Relaxed crystal structures

SrHfPtAu2 (Pmmm), relaxed in r2SCAN:
{"group": "Pmmm", "cell": {"a": 3.724, "b": 4.251, "c": 6.936}, "sites": [["Sr", "1a", 0, 0, 0], ["Hf", "1g", 0, 0.5, 0.5], ["Pt", "1d", 0.5, 0, 0.5], ["Au", "2t", 0.5, 0.5, 0.202]]}

SrHfPtAu2 (Cmcm), relaxed in r2SCAN:
{"group": "Cmcm", "cell": {"a": 3.626, "b": 28.133, "c": 4.344}, "sites": [["Sr", "4c", 0, 0.0786, 0.25], ["Hf", "4c", 0, 0.7888, 0.25], ["Pt", "4c", 0, 0.6964, 0.25], ["Au", "4c", 0, 0.47, 0.25], ["Au", "4c", 0, 0.3691, 0.25]]}

SrHfPtAu2 (Pmmn), relaxed in r2SCAN:
{"group": "Pmmn", "origin": 1, "cell": {"a": 4.681, "b": 4.638, "c": 10.668}, "sites": [["Sr", "2b", 0, 0.5, 0.3744], ["Hf", "2b", 0, 0.5, 0.9947], ["Pt", "2a", 0, 0, 0.1291], ["Au", "2a", 0, 0, 0.8336], ["Au", "2b", 0, 0.5, 0.6812]]}

SrHfPtAu2 (Pnma), relaxed in r2SCAN:
{"group": "Pnma", "cell": {"a": 9.269, "b": 4.614, "c": 10.851}, "sites": [["Sr", "4c", 0.3822, 0.25, 0.8892], ["Hf", "4c", 0.0738, 0.25, 0.0886], ["Pt", "4c", 0.059, 0.25, 0.8504], ["Au", "4c", 0.368, 0.25, 0.2059], ["Au", "4c", 0.2402, 0.25, 0.5987]]}

SrHfPtAu2 (P21/m), relaxed in r2SCAN:
{"group": "P2_1/m", "cell": {"a": 7.405, "b": 4.426, "c": 53.893, "beta": 92.67}, "sites": [["Pt", "2e", 0.2601, 0.25, 0.0095], ["Pt", "2e", 0.6022, 0.25, 0.0525], ["Pt", "2e", 0.9426, 0.25, 0.0958], ["Pt", "2e", 0.2971, 0.25, 0.1382], ["Hf", "2e", 0.867, 0.25, 0.0188], ["Hf", "2e", 0.2078, 0.25, 0.0615], ["Hf", "2e", 0.5512, 0.25, 0.1046], ["Hf", "2e", 0.8998, 0.25, 0.1479], ["Hf", "2e", 0.4732, 0.75, 0.0241], ["Hf", "2e", 0.8146, 0.75, 0.0671], ["Hf", "2e", 0.156, 0.75, 0.1092], ["Hf", "2e", 0.5015, 0.75, 0.1526], ["Pt", "2e", 0.0805, 0.75, 0.0334], ["Pt", "2e", 0.4233, 0.75, 0.0761], ["Pt", "2e", 0.7648, 0.75, 0.1204], ["Pt", "2e", 0.1108, 0.75, 0.1583], ["Au", "2e", 0.6161, 0.25, 0.1835], ["Au", "2e", 0.1893, 0.25, 0.1891], ["Sr", "2e", 0.4029, 0.75, 0.2226], ["Sr", "2e", 0.8992, 0.75, 0.208], ["Au", "2e", 0.6944, 0.25, 0.2381], ["Au", "2e", 0.1218, 0.25, 0.2396], ["Au", "2e", 0.7204, 0.75, 0.2699], ["Au", "2e", 0.125, 0.75, 0.2707], ["Sr", "2e", 0.9349, 0.25, 0.3037], ["Sr", "2e", 0.43, 0.25, 0.2881], ["Au", "2e", 0.237, 0.75, 0.3213], ["Au", "2e", 0.6469, 0.75, 0.3209], ["Au", "2e", 0.2442, 0.25, 0.3523], ["Au", "2e", 0.6553, 0.25, 0.3521], ["Sr", "2e", 0.4608, 0.75, 0.3851], ["Sr", "2e", 0.9556, 0.75, 0.3699], ["Au", "2e", 0.7611, 0.25, 0.4027], ["Au", "2e", 0.172, 0.25, 0.4029], ["Au", "2e", 0.7718, 0.75, 0.4338], ["Au", "2e", 0.183, 0.75, 0.4339], ["Sr", "2e", 0.9887, 0.25, 0.4669], ["Sr", "2e", 0.4833, 0.25, 0.4514], ["Au", "2e", 0.2894, 0.75, 0.4845], ["Au", "2e", 0.6997, 0.75, 0.4845]]}

SrHfPtAu2 (P3m1), relaxed in r2SCAN:
{"group": "P3m1", "cell": {"a": 4.693, "c": 89.074}, "sites": [["Hf", "1a", 0, 0, 0], ["Hf", "1c", "2/3", "1/3", 0.0242], ["Hf", "1b", "1/3", "2/3", 0.0446], ["Hf", "1a", 0, 0, 0.0647], ["Hf", "1c", "2/3", "1/3", 0.0894], ["Hf", "1b", "1/3", "2/3", 0.1095], ["Hf", "1a", 0, 0, 0.1294], ["Hf", "1c", "2/3", "1/3", 0.1543], ["Hf", "1b", "1/3", "2/3", 0.1744], ["Hf", "1a", 0, 0, 0.1946], ["Hf", "1c", "2/3", "1/3", 0.2193], ["Hf", "1b", "1/3", "2/3", 0.2395], ["Hf", "1a", 0, 0, 0.2597], ["Hf", "1c", "2/3", "1/3", 0.2839], ["Hf", "1b", "1/3", "2/3", 0.3062], ["Pt", "1b", "1/3", "2/3", 0.0124], ["Pt", "1a", 0, 0, 0.0294], ["Pt", "1c", "2/3", "1/3", 0.0588], ["Pt", "1b", "1/3", "2/3", 0.077], ["Pt", "1a", 0, 0, 0.095], ["Pt", "1c", "2/3", "1/3", 0.1239], ["Pt", "1b", "1/3", "2/3", 0.1419], ["Pt", "1a", 0, 0, 0.1599], ["Pt", "1c", "2/3", "1/3", 0.1889], ["Pt", "1b", "1/3", "2/3", 0.2069], ["Pt", "1a", 0, 0, 0.2251], ["Pt", "1c", "2/3", "1/3", 0.2532], ["Pt", "1b", "1/3", "2/3", 0.274], ["Pt", "1a", 0, 0, 0.2896], ["Pt", "1c", "2/3", "1/3", 0.3136], ["Sr", "1b", "1/3", "2/3", 0.3457], ["Sr", "1b", "1/3", "2/3", 0.3903], ["Sr", "1b", "1/3", "2/3", 0.4348], ["Sr", "1b", "1/3", "2/3", 0.4794], ["Sr", "1b", "1/3", "2/3", 0.524], ["Sr", "1b", "1/3", "2/3", 0.5685], ["Sr", "1b", "1/3", "2/3", 0.6131], ["Sr", "1b", "1/3", "2/3", 0.6576], ["Sr", "1b", "1/3", "2/3", 0.7022], ["Sr", "1b", "1/3", "2/3", 0.7467], ["Sr", "1b", "1/3", "2/3", 0.7913], ["Sr", "1b", "1/3", "2/3", 0.8359], ["Sr", "1b", "1/3", "2/3", 0.8804], ["Sr", "1b", "1/3", "2/3", 0.925], ["Sr", "1b", "1/3", "2/3", 0.9697], ["Au", "1a", 0, 0, 0.3225], ["Au", "1a", 0, 0, 0.368], ["Au", "1a", 0, 0, 0.4126], ["Au", "1a", 0, 0, 0.4571], ["Au", "1a", 0, 0, 0.5017], ["Au", "1a", 0, 0, 0.5462], ["Au", "1a", 0, 0, 0.5908], ["Au", "1a", 0, 0, 0.6354], ["Au", "1a", 0, 0, 0.6799], ["Au", "1a", 0, 0, 0.7245], ["Au", "1a", 0, 0, 0.769], ["Au", "1a", 0, 0, 0.8136], ["Au", "1a", 0, 0, 0.8582], ["Au", "1a", 0, 0, 0.9027], ["Au", "1a", 0, 0, 0.9476], ["Au", "1c", "2/3", "1/3", 0.3682], ["Au", "1c", "2/3", "1/3", 0.4124], ["Au", "1c", "2/3", "1/3", 0.4571], ["Au", "1c", "2/3", "1/3", 0.5017], ["Au", "1c", "2/3", "1/3", 0.5462], ["Au", "1c", "2/3", "1/3", 0.5908], ["Au", "1c", "2/3", "1/3", 0.6354], ["Au", "1c", "2/3", "1/3", 0.6799], ["Au", "1c", "2/3", "1/3", 0.7245], ["Au", "1c", "2/3", "1/3", 0.769], ["Au", "1c", "2/3", "1/3", 0.8136], ["Au", "1c", "2/3", "1/3", 0.8582], ["Au", "1c", "2/3", "1/3", 0.9026], ["Au", "1c", "2/3", "1/3", 0.9472], ["Au", "1c", "2/3", "1/3", 0.9923]]}

SrHfPtAu2 (P21/m), relaxed in r2SCAN:
{"group": "P2_1/m", "cell": {"a": 7.433, "b": 4.397, "c": 54.493, "beta": 88.65}, "sites": [["Hf", "2e", 0.3018, 0.75, 0.0027], ["Hf", "2e", 0.6226, 0.75, 0.0451], ["Hf", "2e", 0.9412, 0.75, 0.0874], ["Hf", "2e", 0.2698, 0.75, 0.1309], ["Hf", "2e", 0.0156, 0.25, 0.0398], ["Hf", "2e", 0.3372, 0.25, 0.0819], ["Hf", "2e", 0.6481, 0.25, 0.1248], ["Hf", "2e", -0.0073, 0.25, 0.1634], ["Pt", "2e", 0.9043, 0.75, 0.0118], ["Pt", "2e", 0.2248, 0.75, 0.054], ["Pt", "2e", 0.5447, 0.75, 0.0974], ["Pt", "2e", 0.8708, 0.75, 0.1383], ["Pt", "2e", 0.4157, 0.25, 0.0306], ["Pt", "2e", 0.7338, 0.25, 0.0735], ["Pt", "2e", 0.0498, 0.25, 0.1141], ["Pt", "2e", 0.3556, 0.25, 0.1566], ["Au", "2e", 0.2321, 0.75, 0.1868], ["Au", "2e", 0.8405, 0.75, 0.1908], ["Sr", "2e", 0.0422, 0.25, 0.228], ["Sr", "2e", 0.5409, 0.25, 0.2063], ["Au", "2e", 0.3372, 0.75, 0.2394], ["Au", "2e", 0.7372, 0.75, 0.2406], ["Au", "2e", 0.3344, 0.25, 0.2718], ["Au", "2e", 0.7416, 0.25, 0.2723], ["Sr", "2e", 0.533, 0.75, 0.3049], ["Sr", "2e", 0.0351, 0.75, 0.2905], ["Au", "2e", 0.2385, 0.25, 0.3223], ["Au", "2e", 0.8217, 0.25, 0.3225], ["Au", "2e", 0.2307, 0.75, 0.3533], ["Au", "2e", 0.8217, 0.75, 0.3533], ["Sr", "2e", 0.02, 0.25, 0.3861], ["Sr", "2e", 0.5226, 0.25, 0.3706], ["Au", "2e", 0.3117, 0.75, 0.4033], ["Au", "2e", 0.7216, 0.75, 0.4034], ["Au", "2e", 0.3066, 0.25, 0.4344], ["Au", "2e", 0.7175, 0.25, 0.4344], ["Sr", "2e", 0.5059, 0.75, 0.4672], ["Sr", "2e", 0.0087, 0.75, 0.4517], ["Au", "2e", 0.208, 0.25, 0.4845], ["Au", "2e", 0.7975, 0.25, 0.4845]]}

SrHfPtAu2 (Pmma), relaxed in r2SCAN:
{"group": "Pmma", "cell": {"a": 4.357, "b": 7.162, "c": 56.212}, "sites": [["Pt", "4k", 0.25, 0.2504, 0.9838], ["Hf", "2e", 0.25, 0, 0.0249], ["Hf", "2f", 0.25, 0.5, 0.025], ["Hf", "4k", 0.25, 0.2512, 0.9364], ["Pt", "2e", 0.25, 0, 0.0723], ["Pt", "2f", 0.25, 0.5, 0.0725], ["Pt", "2e", 0.25, 0, 0.8955], ["Pt", "2f", 0.25, 0.5, 0.8944], ["Hf", "4k", 0.25, 0.2515, 0.1133], ["Hf", "2e", 0.25, 0, 0.8486], ["Hf", "2f", 0.25, 0.5, 0.8472], ["Pt", "4k", 0.25, 0.2454, 0.1601], ["Au", "4k", 0.25, 0.2189, 0.8066], ["Sr", "2e", 0.25, 0, 0.2268], ["Sr", "2f", 0.25, 0.5, 0.212], ["Au", "4k", 0.25, 0.2913, 0.7568], ["Au", "4k", 0.25, 0.2981, 0.2744], ["Sr", "2f", 0.25, 0.5, 0.6918], ["Sr", "2e", 0.25, 0, 0.7093], ["Au", "4k", 0.25, 0.2034, 0.3241], ["Au", "4k", 0.25, 0.2048, 0.6449], ["Sr", "2e", 0.25, 0, 0.388], ["Sr", "2f", 0.25, 0.5, 0.3713], ["Au", "4k", 0.25, 0.2954, 0.5957], ["Au", "4k", 0.25, 0.2951, 0.4353], ["Sr", "2f", 0.25, 0.5, 0.5318], ["Sr", "2e", 0.25, 0, 0.5484], ["Au", "4k", 0.25, 0.2047, 0.4845]]}

SrHfPtAu2 (C2/c), relaxed in r2SCAN:
{"group": "C2/c", "cell": {"a": 74.022, "b": 4.46, "c": 10.93, "beta": 93.93}, "sites": [["Sr", "8f", 0.0169, 0.2494, 0.1242], ["Sr", "8f", 0.0631, 0.2473, 0.979], ["Sr", "8f", 0.0984, 0.2497, 0.7374], ["Sr", "8f", 0.1409, 0.422, 0.4401], ["Hf", "8f", 0.1813, 0.0027, 0.8038], ["Hf", "8f", 0.1932, 0.4935, 0.5465], ["Hf", "8f", 0.2228, 0.0011, 0.9195], ["Hf", "8f", 0.2354, 0.4995, 0.6706], ["Pt", "8f", 0.172, 0.0117, 0.0375], ["Pt", "8f", 0.2044, 0.5006, 0.8151], ["Pt", "8f", 0.2121, 0.0012, 0.1565], ["Pt", "8f", 0.2462, 0.5, 0.4167], ["Au", "8f", 0.0155, 0.2495, 0.8286], ["Au", "8f", 0.0317, 0.2508, 0.4357], ["Au", "8f", 0.0486, 0.2525, 0.6704], ["Au", "8f", 0.0658, 0.2463, 0.2732], ["Au", "8f", 0.0951, 0.2741, 0.444], ["Au", "8f", 0.111, 0.2268, 0.0573], ["Au", "8f", 0.1401, -0.0055, 0.1996], ["Au", "8f", 0.163, 0.4973, 0.6986]]}

SrHfPtAu2 (C2/m), no spin, relaxed in r2SCAN:
{"group": "C2/m", "cell": {"a": 100.893, "b": 4.506, "c": 8.036, "beta": 90.75}, "sites": [["Sr", "4i", 0.0005, 0, 0.25], ["Sr", "4i", 0.0414, 0.5, 0.2573], ["Sr", "4i", 0.0429, 0.5, 0.7566], ["Sr", "4i", 0.0828, 0, 0.7629], ["Sr", "4i", 0.0851, 0, 0.263], ["Sr", "4i", 0.1218, 0.5, 0.2712], ["Sr", "4i", 0.1285, 0.5, 0.7681], ["Sr", "4i", 0.1612, 0.5, 0.1319], ["Hf", "4i", 0.1706, 0, 0.4997], ["Hf", "4i", 0.1823, 0, 0.88], ["Hf", "4i", 0.2107, 0, 0.0841], ["Hf", "4i", 0.2222, 0, 0.4597], ["Hf", "4i", 0.2511, 0, 0.6639], ["Hf", "4i", 0.2631, 0, 0.0404], ["Hf", "4i", 0.2919, 0, 0.2454], ["Hf", "4i", 0.3045, 0, 0.6272], ["Pt", "4i", 0.1847, 0, 0.2238], ["Pt", "4i", 0.1973, 0, 0.5891], ["Pt", "4i", 0.2248, 0, 0.8037], ["Pt", "4i", 0.238, 0, 0.168], ["Pt", "4i", 0.2657, 0, 0.3846], ["Pt", "4i", 0.2789, 0, 0.7473], ["Pt", "4i", 0.3067, 0, 0.9716], ["Pt", "4i", 0.3187, 0, 0.3278], ["Au", "4i", 0.0134, 0.5, 0.997], ["Au", "4i", 0.0135, 0.5, 0.5078], ["Au", "4i", 0.0286, 0, 0.995], ["Au", "4i", 0.0287, 0, 0.5139], ["Au", "4i", 0.0555, 0, 0.019], ["Au", "4i", 0.0557, 0, 0.4999], ["Au", "4i", 0.0706, 0.5, 0.0256], ["Au", "4i", 0.0711, 0.5, 0.4965], ["Au", "4i", 0.0974, 0.5, 0.9929], ["Au", "4i", 0.0981, 0.5, 0.5412], ["Au", "4i", 0.1125, 0, 0.9871], ["Au", "4i", 0.1143, 0, 0.54], ["Au", "4i", 0.1389, 0, 0.0738], ["Au", "4i", 0.1415, 0, 0.4285], ["Au", "4i", 0.1555, 0, 0.8026], ["Au", "4i", 0.1548, 0.5, 0.5476]]}
